Relaxed structures from a DFT study of Al(acac)3 adsorbed on α-cristobalite SiO2(101) with 4.9 single silanols per nm²

They can include metastable forms and reference structures, such as a clean host or a free molecule. Learned potentials proposed many of the starting structures, and made any amorphous part.

A slab (AlC15H37O70Si32), relaxed in r2SCAN+rVV10 with the first 40 atoms held:
155
Lattice="12.8567 0 0 -2.0524 12.6918 0 0 0 32" pbc="T T F"
H 7.08 2.814 5
H 3.353 5.987 5
H -0.375 9.16 5
H 8.755 12.333 5
H 1.73 0.184 5.474
H 10.859 3.357 5.474
H 7.132 6.53 5.474
H 3.405 9.703 5.474
O 5.86 1.102 6.332
O 2.133 4.275 6.332
O 11.262 7.448 6.332
O 7.535 10.621 6.332
Si 6.589 2.542 6.355
Si 2.862 5.715 6.355
Si -0.866 8.888 6.355
Si 8.264 12.061 6.355
Si 2.254 0.294 6.843
O 9.267 0.518 6.773
Si 11.383 3.467 6.843
O 5.539 3.691 6.773
Si 7.656 6.64 6.843
O 1.812 6.864 6.773
Si 3.929 9.813 6.843
O 10.941 10.037 6.773
O 0 2.816 6.898
O 9.129 5.989 6.898
O 5.402 9.162 6.898
O 1.675 12.335 6.898
Si 5.232 0.017 7.345
O 2.383 1.84 7.29
Si 1.505 3.19 7.345
O 11.512 5.013 7.29
Si 10.634 6.363 7.345
O 7.785 8.186 7.29
Si 6.907 9.536 7.345
O 4.058 11.358 7.29
O 7.806 2.577 7.414
O 4.078 5.75 7.414
O 0.351 8.923 7.414
O 9.48 12.096 7.414
Si 5.377 4.892 7.85
Si 1.648 8.066 7.848
Si 10.781 11.238 7.848
Si 9.103 1.718 7.856
O 10.408 2.671 7.866
O 6.681 5.845 7.865
O 2.955 9.017 7.865
O -0.775 12.195 7.864
O 5.289 0.674 8.814
O 1.516 3.813 8.835
O 10.667 6.99 8.83
O 6.924 10.162 8.834
O 5.171 4.317 9.346
O 1.423 7.502 9.342
O 10.602 10.651 9.34
O 8.901 1.153 9.358
Si 4.635 0.369 10.249
O 1.836 11.626 10.164
O 0.105 2.145 10.294
Si 0.892 3.561 10.301
O 9.271 5.288 10.266
Si 10.049 6.712 10.288
O 5.571 8.439 10.275
Si 6.32 9.872 10.301
O 3.585 1.538 10.613
O -0.109 4.767 10.679
O 9.008 7.887 10.661
O 5.275 11.041 10.691
Si 1.984 7.677 10.85
Si 9.4 1.31 10.892
Si 5.685 4.471 10.87
Si -1.738 10.843 10.862
O 7.168 3.863 11.046
O 3.45 7.025 10.966
O 10.874 0.681 11.078
O -0.251 10.248 11.065
O 9.515 2.859 11.335
O 5.798 6.019 11.329
O 2.127 9.237 11.264
Si 1.292 10.618 11.317
O -1.646 12.403 11.264
O 5.79 0.378 11.379
Si 12.407 1.077 11.384
O 2.082 3.553 11.396
Si 8.703 4.251 11.377
O 11.219 6.739 11.398
Si 4.966 7.409 11.375
O 7.517 9.917 11.388
O 8.377 0.495 11.849
Si 3.386 2.669 11.757
O 4.67 3.652 11.83
Si -0.302 5.92 11.808
O 0.971 6.914 11.848
Si 8.823 9.039 11.781
O 10.109 10.025 11.818
Si 5.04 12.202 11.793
O 5.042 8.12 12.818
O 1.494 11.365 12.759
O 12.51 1.692 12.883
O 8.942 4.87 12.864
H 8.776 5.808 13.024
H 2.404 11.362 13.094
H 3.278 1.006 13.234
H 0.529 1.948 13.197
O 3.087 1.951 13.186
O 8.61 8.3 13.204
O 4.642 11.584 13.243
H 7.966 11.598 13.19
O -0.454 5.304 13.298
H 11.595 4.808 13.463
H 6.128 5.319 13.544
H 5.502 7.75 13.601
H 5.054 10.788 13.605
H 2.859 9.094 13.808
H 8.113 8.795 13.885
H 9.43 11.147 14.045
C 8.494 11.705 14.138
H 10.784 0.062 14.3
C 6.261 5.079 14.598
H 6.832 4.159 14.694
C 2.505 9.09 14.841
H 1.625 8.454 14.918
H 5.257 4.935 15.01
O 6.36 7.384 15.083
O 7.23 9.933 15.064
H 2.233 10.115 15.1
C 7.691 11.123 15.249
C 6.894 6.23 15.299
O 4.709 9.313 15.628
C 3.623 8.642 15.719
C 7.988 6.049 16.137
H 8.433 5.067 16.193
Al 6.371 8.822 16.343
C 7.488 11.859 16.413
H 9.937 0.17 16.453
H 2.49 7.056 16.584
C 3.445 7.56 16.587
C 8.574 7.104 16.853
O 8.073 8.269 16.927
H 10.596 7.611 17.212
H 10.248 5.885 17.471
C 4.413 7.161 17.512
C 6.81 11.361 17.53
C 9.861 6.895 17.586
O 5.573 7.679 17.597
O 6.332 10.187 17.604
H 4.862 5.281 18.388
H 3.12 5.655 18.371
C 4.116 6.072 18.497
H 9.105 0.518 18.624
H 9.711 7.117 18.645
C 6.614 12.222 18.739
H 5.544 12.317 18.934
H 4.222 6.469 19.508
H 7.05 11.723 19.606

A slab (AlC15H37O70Si32), relaxed in r2SCAN+rVV10 with the first 40 atoms held:
155
Lattice="12.8567 0 0 -2.0524 12.6918 0 0 0 32" pbc="T T F"
H 7.08 2.814 5
H 3.353 5.987 5
H -0.375 9.16 5
H 8.755 12.333 5
H 1.73 0.184 5.474
H 10.859 3.357 5.474
H 7.132 6.53 5.474
H 3.405 9.703 5.474
O 5.86 1.102 6.332
O 2.133 4.275 6.332
O 11.262 7.448 6.332
O 7.535 10.621 6.332
Si 6.589 2.542 6.355
Si 2.862 5.715 6.355
Si -0.866 8.888 6.355
Si 8.264 12.061 6.355
Si 2.254 0.294 6.843
O 9.267 0.518 6.773
Si 11.383 3.467 6.843
O 5.539 3.691 6.773
Si 7.656 6.64 6.843
O 1.812 6.864 6.773
Si 3.929 9.813 6.843
O 10.941 10.037 6.773
O 0 2.816 6.898
O 9.129 5.989 6.898
O 5.402 9.162 6.898
O 1.675 12.335 6.898
Si 5.232 0.017 7.345
O 2.383 1.84 7.29
Si 1.505 3.19 7.345
O 11.512 5.013 7.29
Si 10.634 6.363 7.345
O 7.785 8.186 7.29
Si 6.907 9.536 7.345
O 4.058 11.358 7.29
O 7.806 2.577 7.414
O 4.078 5.75 7.414
O 0.351 8.923 7.414
O 9.48 12.096 7.414
Si 9.104 1.719 7.85
Si 5.375 4.893 7.848
Si 1.652 8.065 7.848
O 10.409 2.672 7.866
O 6.681 5.844 7.865
O 2.953 9.022 7.864
Si 10.778 11.237 7.855
O -0.774 12.19 7.865
O 5.242 0.639 8.836
O 1.537 3.816 8.83
O 10.651 6.989 8.834
O 6.963 10.194 8.814
O 8.897 1.144 9.346
O 5.15 4.329 9.342
O 1.472 7.476 9.34
O 10.575 10.673 9.358
O 5.555 8.457 10.16
Si 6.305 9.89 10.248
Si 4.617 0.391 10.301
O 0.137 2.118 10.267
Si 0.916 3.541 10.289
O 9.292 5.269 10.272
Si 10.044 6.7 10.3
O 1.774 11.668 10.297
O 5.257 11.061 10.61
O 3.618 1.599 10.678
O -0.123 4.717 10.66
O 9 7.872 10.687
Si 5.708 4.507 10.85
Si 9.41 1.299 10.871
Si 1.985 7.671 10.862
Si 11.072 10.831 10.892
O 10.892 0.69 11.047
O 7.173 3.853 10.97
O 3.471 7.076 11.068
O -0.312 10.202 11.081
O 9.522 2.848 11.327
O 5.852 6.068 11.259
Si 5.015 7.449 11.314
O 2.079 9.232 11.26
O -1.669 12.381 11.336
O 5.806 0.382 11.397
Si 12.426 1.08 11.378
O 2.085 3.567 11.399
Si 8.691 4.239 11.374
O 11.238 6.743 11.39
O 7.459 9.896 11.379
Si 1.222 10.597 11.385
O 8.394 0.481 11.83
Si 3.423 2.75 11.808
O 4.693 3.748 11.849
Si -0.311 5.867 11.782
O 0.973 6.857 11.818
Si 8.763 9.031 11.791
O 10.046 10.018 11.848
Si 5.057 12.19 11.756
O 8.772 4.953 12.814
O 5.218 8.197 12.755
O -0.194 1.699 12.866
O 1.328 11.209 12.886
H -0.36 2.637 13.025
H 6.128 8.194 13.089
O -0.523 5.127 13.205
H -1.185 8.415 13.191
O 8.368 8.41 13.24
H 4.952 10.525 13.231
H 2.204 11.462 13.199
O 4.758 11.469 13.184
O 3.274 2.133 13.297
H 2.468 1.634 13.464
H 9.845 2.142 13.544
H 9.222 4.576 13.6
H 8.773 7.608 13.598
H 6.578 5.933 13.783
H 11.834 5.619 13.886
H 0.275 7.966 14.055
C -0.662 8.524 14.142
H -0.426 9.574 14.303
C 9.969 1.896 14.597
H 10.541 0.977 14.694
C 6.215 5.933 14.813
H 5.33 5.304 14.884
H 8.963 1.748 15.001
O 10.066 4.201 15.087
O 10.945 6.745 15.071
H 5.949 6.96 15.07
C 11.386 7.943 15.249
C 10.594 3.046 15.31
O 8.416 6.138 15.612
C 7.324 5.478 15.7
H 12.114 1.876 16.228
C 11.674 2.86 16.165
Al 10.069 5.64 16.345
C 11.159 8.687 16.404
H -1.316 9.697 16.437
H 6.17 3.907 16.565
C 7.13 4.402 16.571
C -0.6 3.913 16.886
O 11.761 5.081 16.95
H 1.444 4.355 17.197
C 8.088 3.996 17.504
C 10.481 8.189 17.52
H 1.026 2.671 17.578
C 0.682 3.701 17.627
O 9.252 4.503 17.593
O 10.019 7.009 17.6
H 8.507 2.11 18.38
H 6.771 2.513 18.366
C 7.774 2.913 18.49
H 10.696 10.046 18.606
H 0.552 4.004 18.668
C 10.267 9.054 18.723
H 9.195 9.139 18.91
H 7.89 3.309 19.501
H 10.703 8.563 19.596

A slab (AlC15H37O70Si32), relaxed in r2SCAN+rVV10 with the first 40 atoms held:
155
Lattice="12.8567 0 0 -2.0524 12.6918 0 0 0 32" pbc="T T F"
H 7.08 2.814 5
H 3.353 5.987 5
H -0.375 9.16 5
H 8.755 12.333 5
H 1.73 0.184 5.474
H 10.859 3.357 5.474
H 7.132 6.53 5.474
H 3.405 9.703 5.474
O 5.86 1.102 6.332
O 2.133 4.275 6.332
O 11.262 7.448 6.332
O 7.535 10.621 6.332
Si 6.589 2.542 6.355
Si 2.862 5.715 6.355
Si -0.866 8.888 6.355
Si 8.264 12.061 6.355
Si 2.254 0.294 6.843
O 9.267 0.518 6.773
Si 11.383 3.467 6.843
O 5.539 3.691 6.773
Si 7.656 6.64 6.843
O 1.812 6.864 6.773
Si 3.929 9.813 6.843
O 10.941 10.037 6.773
O 0 2.816 6.898
O 9.129 5.989 6.898
O 5.402 9.162 6.898
O 1.675 12.335 6.898
Si 5.232 0.017 7.345
O 2.383 1.84 7.29
Si 1.505 3.19 7.345
O 11.512 5.013 7.29
Si 10.634 6.363 7.345
O 7.785 8.186 7.29
Si 6.907 9.536 7.345
O 4.058 11.358 7.29
O 7.806 2.577 7.414
O 4.078 5.75 7.414
O 0.351 8.923 7.414
O 9.48 12.096 7.414
Si 10.778 11.24 7.845
Si 9.106 1.718 7.853
O 10.407 2.676 7.863
Si 5.376 4.891 7.858
O 6.681 5.844 7.865
Si 1.647 8.068 7.852
O 2.957 9.013 7.866
O -0.773 12.191 7.864
O 5.292 0.647 8.825
O 1.542 3.837 8.821
O 10.646 6.987 8.834
O 6.942 10.142 8.84
O 8.931 1.137 9.349
O 10.561 10.669 9.338
O 5.173 4.333 9.363
O 1.401 7.539 9.36
O 0.093 2.142 10.201
O 1.831 11.624 10.223
Si 4.642 0.362 10.268
Si 0.876 3.558 10.256
O 9.197 5.343 10.286
Si 9.997 6.75 10.289
O 5.508 8.489 10.305
Si 6.309 9.9 10.301
O 3.59 1.55 10.58
O -0.146 4.753 10.612
O 9.001 7.967 10.644
O 5.301 11.116 10.629
Si -1.755 10.869 10.848
Si 9.413 1.349 10.882
Si 5.643 4.5 10.906
Si 1.92 7.688 10.884
O 3.391 7.048 10.999
O -0.285 10.229 11.001
O 10.891 0.742 11.125
O 7.12 3.888 11.118
O -1.623 12.431 11.243
Si 12.439 1.11 11.35
O 9.519 2.917 11.253
O 5.796 0.396 11.399
O 2.036 3.545 11.383
Si 8.661 4.278 11.39
O 5.733 6.05 11.352
O 11.176 6.747 11.398
Si 4.909 7.439 11.39
O 2.043 9.228 11.383
O 7.473 9.915 11.423
Si 1.238 10.636 11.366
Si 3.345 2.661 11.73
O 8.374 0.571 11.839
O 4.613 3.662 11.841
Si -0.371 5.875 11.757
O 0.902 6.871 11.845
Si 8.822 9.099 11.795
O 10.084 10.107 11.841
Si 5.072 12.229 11.783
O -0.18 1.808 12.809
O 1.38 11.465 12.751
O 8.8 4.906 12.883
O 5.066 8.032 12.89
H 0.736 1.784 13.122
O 3.003 1.889 13.126
H 4.782 8.934 13.084
H 3.236 0.948 13.156
H 9.695 5.089 13.194
O -0.686 5.153 13.183
O 4.886 11.44 13.175
H -0.436 4.225 13.262
O 8.734 8.447 13.276
H 5.94 1.761 13.417
H 8.045 7.791 13.419
H 0.318 8.703 13.485
H 1.509 11.018 13.621
H -0.715 10.061 13.921
H 4.324 11.815 13.889
C -0.251 9.149 14.304
C 6.165 1.883 14.479
H 6.571 9.835 14.474
H 7.195 1.549 14.626
H -1.034 8.455 14.599
H 6.081 2.939 14.724
O 3.298 12.453 15.142
O 1.613 10.322 15.184
C 5.244 1.039 15.296
H 5.985 8.408 15.316
C 0.668 9.48 15.433
C 6.408 9.401 15.465
O 4.205 10.127 15.893
H 7.37 9.34 15.968
C 4.313 1.62 16.148
H 4.245 2.698 16.169
C 5.438 10.269 16.196
Al 2.76 11.17 16.458
C 0.48 8.876 16.672
H -0.328 8.166 16.772
C 3.373 0.872 16.868
O 1.33 12.294 16.937
C 5.912 11.191 17.136
H 1.312 1.143 17.281
H 6.976 11.234 17.319
H 2.27 2.636 17.451
C 2.267 1.56 17.605
O 3.805 12.053 17.742
C 1.311 9.108 17.772
O 2.272 9.937 17.768
C 5.071 12.024 17.874
H 2.364 1.341 18.671
H 7.39 1.283 18.663
C 7.687 0.26 18.906
H 8.771 0.201 18.974
H 0.27 7.658 18.992
C 1.101 8.357 19.05
H 2.018 7.818 19.297
H 7.246 0.024 19.876
H 0.927 9.071 19.857

A slab (AlC15H37O70Si32), relaxed in r2SCAN+rVV10 with the first 40 atoms held:
155
Lattice="12.8567 0 0 -2.0524 12.6918 0 0 0 32" pbc="T T F"
H 7.08 2.814 5
H 3.353 5.987 5
H -0.375 9.16 5
H 8.755 12.333 5
H 1.73 0.184 5.474
H 10.859 3.357 5.474
H 7.132 6.53 5.474
H 3.405 9.703 5.474
O 5.86 1.102 6.332
O 2.133 4.275 6.332
O 11.262 7.448 6.332
O 7.535 10.621 6.332
Si 6.589 2.542 6.355
Si 2.862 5.715 6.355
Si -0.866 8.888 6.355
Si 8.264 12.061 6.355
Si 2.254 0.294 6.843
O 9.267 0.518 6.773
Si 11.383 3.467 6.843
O 5.539 3.691 6.773
Si 7.656 6.64 6.843
O 1.812 6.864 6.773
Si 3.929 9.813 6.843
O 10.941 10.037 6.773
O 0 2.816 6.898
O 9.129 5.989 6.898
O 5.402 9.162 6.898
O 1.675 12.335 6.898
Si 5.232 0.017 7.345
O 2.383 1.84 7.29
Si 1.505 3.19 7.345
O 11.512 5.013 7.29
Si 10.634 6.363 7.345
O 7.785 8.186 7.29
Si 6.907 9.536 7.345
O 4.058 11.358 7.29
O 7.806 2.577 7.414
O 4.078 5.75 7.414
O 0.351 8.923 7.414
O 9.48 12.096 7.414
Si 1.649 8.066 7.845
Si 9.104 1.718 7.858
O 10.408 2.671 7.866
Si 5.374 4.895 7.852
O 6.684 5.84 7.866
O 2.954 9.018 7.865
Si 10.781 11.237 7.852
O -0.775 12.195 7.863
O 5.268 0.664 8.82
O 1.517 3.814 8.834
O 10.666 6.97 8.84
O 6.966 10.168 8.824
O 1.429 7.496 9.338
O 10.607 10.656 9.349
O 8.9 1.159 9.363
O 5.128 4.366 9.359
O 5.561 8.451 10.221
O 1.769 11.66 10.202
Si 4.603 0.385 10.255
O 0.067 2.171 10.287
Si 0.868 3.578 10.29
O 9.237 5.316 10.308
Si 10.036 6.728 10.303
Si 6.317 9.882 10.267
O 3.58 1.58 10.612
O -0.128 4.795 10.642
O 9.027 7.942 10.634
O 5.263 11.068 10.579
Si 1.973 7.696 10.846
Si 9.371 1.325 10.906
Si 5.647 4.515 10.884
Si 11.089 10.869 10.881
O 7.118 3.875 10.997
O 3.443 7.056 10.993
O 10.848 0.714 11.117
O -0.291 10.261 11.125
O 2.104 9.258 11.243
O -1.662 12.436 11.251
O 5.764 0.375 11.381
Si 12.388 1.105 11.39
O 9.46 2.876 11.351
O 2.047 3.575 11.399
Si 8.636 4.264 11.39
O 5.77 6.055 11.383
O 11.204 6.745 11.422
Si 4.965 7.464 11.363
O 7.471 9.919 11.398
Si 1.258 10.629 11.35
Si 5.019 12.18 11.729
O 8.341 0.487 11.841
Si 3.357 2.702 11.758
O 4.63 3.698 11.845
Si -0.306 5.927 11.794
O 0.958 6.933 11.841
Si 8.798 9.06 11.784
O 10.049 10.092 11.839
O 5.102 8.292 12.748
O 1.497 11.327 12.809
O 12.527 1.731 12.884
O 8.792 4.853 12.892
H 8.494 5.749 13.094
H 2.413 11.304 13.121
O 4.671 11.409 13.123
H 0.565 1.92 13.194
O 3.043 1.98 13.184
O 8.609 8.279 13.18
H 4.906 10.469 13.156
H 3.29 1.051 13.262
O -0.397 5.272 13.274
H 11.766 4.62 13.414
H 7.599 11.261 13.431
H 4.009 5.537 13.46
H 5.226 7.84 13.617
H 2.991 6.901 13.911
H 8.038 8.65 13.889
C 3.447 5.982 14.285
H 10.279 6.682 14.457
C 7.788 11.408 14.497
H 2.658 5.293 14.577
H 8.823 11.106 14.681
H 7.668 12.465 14.723
O 6.996 9.273 15.142
O 5.327 7.128 15.166
H 9.73 5.252 15.319
C 6.872 10.548 15.302
C 4.371 6.297 15.414
C 10.134 6.255 15.454
H 11.102 6.218 15.948
O 7.922 6.951 15.881
C 9.153 7.108 16.185
C 5.928 11.114 16.151
H 5.845 12.191 16.175
Al 6.465 7.976 16.447
H 3.364 4.989 16.749
C 4.178 5.691 16.651
O 5.02 9.081 16.928
C 4.993 10.35 16.862
C 9.614 8.036 17.127
H 2.922 10.625 17.215
H 10.677 8.093 17.309
H 3.883 12.101 17.473
C 3.869 11.02 17.588
O 5.983 6.73 17.748
O 7.495 8.863 17.74
C 5.014 5.911 17.75
C 8.761 8.852 17.87
H 3.926 10.761 18.647
H 8.999 10.804 18.667
C 9.313 9.785 18.905
H 3.957 4.47 18.968
C 4.8 5.155 19.025
H 10.397 9.742 18.971
H 5.709 4.598 19.262
H 4.644 5.867 19.838
H 8.876 9.538 19.874

A slab (H16O64Si32), relaxed in r2SCAN+rVV10 with the first 40 atoms held:
112
Lattice="12.8567 0 0 -2.0524 12.6918 0 0 0 25" pbc="T T F"
H 7.08 2.814 5
H 3.353 5.987 5
H -0.375 9.16 5
H 8.755 12.333 5
H 1.73 0.184 5.474
H 10.859 3.357 5.474
H 7.132 6.53 5.474
H 3.405 9.703 5.474
O 5.86 1.102 6.332
O 2.133 4.275 6.332
O 11.262 7.448 6.332
O 7.535 10.621 6.332
Si 6.589 2.542 6.355
Si 2.862 5.715 6.355
Si -0.866 8.888 6.355
Si 8.264 12.061 6.355
Si 2.254 0.294 6.843
O 9.267 0.518 6.773
Si 11.383 3.467 6.843
O 5.539 3.691 6.773
Si 7.656 6.64 6.843
O 1.812 6.864 6.773
Si 3.929 9.813 6.843
O 10.941 10.037 6.773
O 0 2.816 6.898
O 9.129 5.989 6.898
O 5.402 9.162 6.898
O 1.675 12.335 6.898
Si 5.232 0.017 7.345
O 2.383 1.84 7.29
Si 1.505 3.19 7.345
O 11.512 5.013 7.29
Si 10.634 6.363 7.345
O 7.785 8.186 7.29
Si 6.907 9.536 7.345
O 4.058 11.358 7.29
O 7.806 2.577 7.414
O 4.078 5.75 7.414
O 0.351 8.923 7.414
O 9.48 12.096 7.414
Si 5.375 4.892 7.845
Si 1.653 8.066 7.849
Si 9.102 1.719 7.852
O 10.408 2.671 7.866
O 6.682 5.843 7.865
O 2.954 9.022 7.863
Si 10.778 11.238 7.856
O -0.775 12.192 7.864
O 5.242 0.659 8.825
O 1.537 3.811 8.832
O 10.675 6.968 8.842
O 6.95 10.186 8.819
O 5.146 4.317 9.333
O 1.483 7.483 9.347
O 8.874 1.163 9.352
O 10.581 10.676 9.359
O 5.54 8.474 10.206
Si 4.6 0.414 10.284
O 0.084 2.159 10.279
Si 0.895 3.562 10.286
O 9.251 5.297 10.291
Si 10.043 6.71 10.3
Si 6.295 9.906 10.26
O 1.761 11.691 10.264
O -0.122 4.777 10.616
O 9.024 7.916 10.636
O 5.255 11.085 10.614
O 3.591 1.619 10.65
Si 5.683 4.503 10.845
Si 9.387 1.308 10.88
Si 1.995 7.709 10.867
Si 11.077 10.859 10.894
O 10.864 0.685 11.02
O 7.144 3.829 10.983
O 3.465 7.089 11.104
O -0.306 10.236 11.088
O 5.85 6.063 11.235
O 2.096 9.272 11.238
O 9.502 2.859 11.345
Si 5.018 7.442 11.347
O -1.676 12.416 11.314
O 5.787 0.411 11.381
Si 12.387 1.095 11.376
O 2.052 3.574 11.411
Si 8.658 4.237 11.357
O 11.202 6.71 11.432
O 7.459 9.917 11.383
Si 1.23 10.632 11.375
O 8.369 0.499 11.842
Si 3.396 2.751 11.8
O 4.654 3.765 11.839
Si -0.292 5.903 11.765
O 0.956 6.927 11.832
Si 8.776 9.057 11.759
O 10.045 10.052 11.846
Si 5.028 12.214 11.755
O 8.778 4.984 12.804
O 5.24 8.129 12.81
O 12.576 1.701 12.87
O 1.365 11.264 12.862
H 12.385 2.632 13.025
H 6.149 8.11 13.142
O -0.434 5.138 13.198
O 8.414 8.342 13.179
H 2.255 11.431 13.195
O 4.681 11.501 13.174
O 3.282 2.119 13.281
H 8.812 7.479 13.338
H 4.977 10.592 13.296
H 2.598 1.462 13.435
H 8.696 4.443 13.592
H 0.19 5.385 13.883

The free adsorbate (AlC15H21O6), relaxed in r2SCAN+rVV10:
43
AlC15H21O6
Al 0.02 0.071 -0.002
C 2.057 2.876 -2.347
C 1.321 2.329 -1.16
O 0.948 1.119 -1.256
C 1.087 3.138 -0.044
C 0.408 2.678 1.088
C 0.183 3.591 2.255
O -0.054 1.501 1.215
H 2.942 2.265 -2.53
H 2.352 3.915 -2.214
H 1.421 2.786 -3.23
H 1.444 4.158 -0.057
H -0.889 3.665 2.447
H 0.633 3.147 3.145
H 0.594 4.585 2.095
C -2.537 -2.238 2.38
C -2.132 -1.271 1.308
O -0.891 -1.007 1.246
C -3.096 -0.718 0.459
C -2.778 0.213 -0.535
C -3.861 0.801 -1.39
O -1.601 0.621 -0.78
H -2.227 -1.842 3.349
H -3.607 -2.428 2.389
H -1.999 -3.177 2.235
H -4.129 -1.003 0.592
H -4.849 0.433 -1.126
H -3.837 1.888 -1.296
H -3.651 0.568 -2.435
C 0.595 -3.388 -2.293
C 0.881 -2.346 -1.254
O 0.065 -1.374 -1.211
C 1.992 -2.477 -0.415
C 2.323 -1.52 0.55
C 3.549 -1.696 1.396
O 1.646 -0.47 0.776
H 0.569 -2.912 -3.275
H 1.329 -4.191 -2.295
H -0.4 -3.802 -2.116
H 2.632 -3.339 -0.531
H 4.102 -2.599 1.15
H 3.253 -1.722 2.446
H 4.194 -0.825 1.271
